Computed properties of NaHgSc2Te4 (P4/mmm)

NaHgSc2Te4 was built from NaLiSc2Te4 (P4/mmm; itself a randomly generated crystal) by replacing Li by Hg.

The geometry is from PBE (our DFT code, 420 eV cutoff) under symmetry constraints. Values from the machine-learned potential PET-OMAD-S and PBEsol (VASP) follow a separate relaxation.

Computing times, on virtual CPUs of a shared Intel Xeon (Granite Rapids) server
Method | k-points | One run
PBE (our DFT code) | 6×6×6 | 2.1 min on 1 CPU
PBEsol (VASP) | 6×6×6 | not given
r2SCAN (our DFT code) | 6×6×6 | 2.5 min on 1 CPU
PET-OMAD-S | n/a | under 1 s on 1 CPU
One run is the wall time to compute the 8-atom cell from scratch, at fixed geometry with those k-points, plus any analysis of its bands, orbitals and charges, which differs between methods.

The density of states is a broadened average over interpolated bands, and can be 20% or more from the value at the Fermi level itself.

Formation energy (eV/atom): PBE gives −0.802, PET-OMAD-S gives −0.824, PBEsol gives −0.816
Volume per atom (Å³): PBE gives 27.85, PET-OMAD-S gives 26.43, PBEsol gives 26.56
Bulk modulus (GPa): PBE gives 49, PET-OMAD-S gives 55
Density of states at E_F (states/eV per atom): PBE gives 0.33, PBEsol gives 0.32
Shear modulus (GPa): PBE gives 22, PET-OMAD-S gives 23
Debye temperature from elasticity (K): PBE gives 206, PET-OMAD-S gives 209
Highest phonon at Γ (cm⁻¹): PBE gives 209, PET-OMAD-S gives 220

It has no band gap in PBE, and the states at the Fermi level are mainly Sc d.

At 0 K, PBE finds a vibration that is very soft or unstable, though r2SCAN in our DFT code finds no imaginary vibration at the zone centre.

The crystal is tetragonal (P4/mmm). Its primitive cell in POSCAR format:
NaHgSc2Te4
1.0
6.0264 0 0
0 6.0264 0
0 0 6.1347
Hg Na Sc Te
1 1 2 4
Direct
0 0 0.5
0.5 0.5 0.5
0.5 0 0
0 0.5 0
0.5 0.5 0
0 0.5 0.5
0.5 0 0.5
0 0 0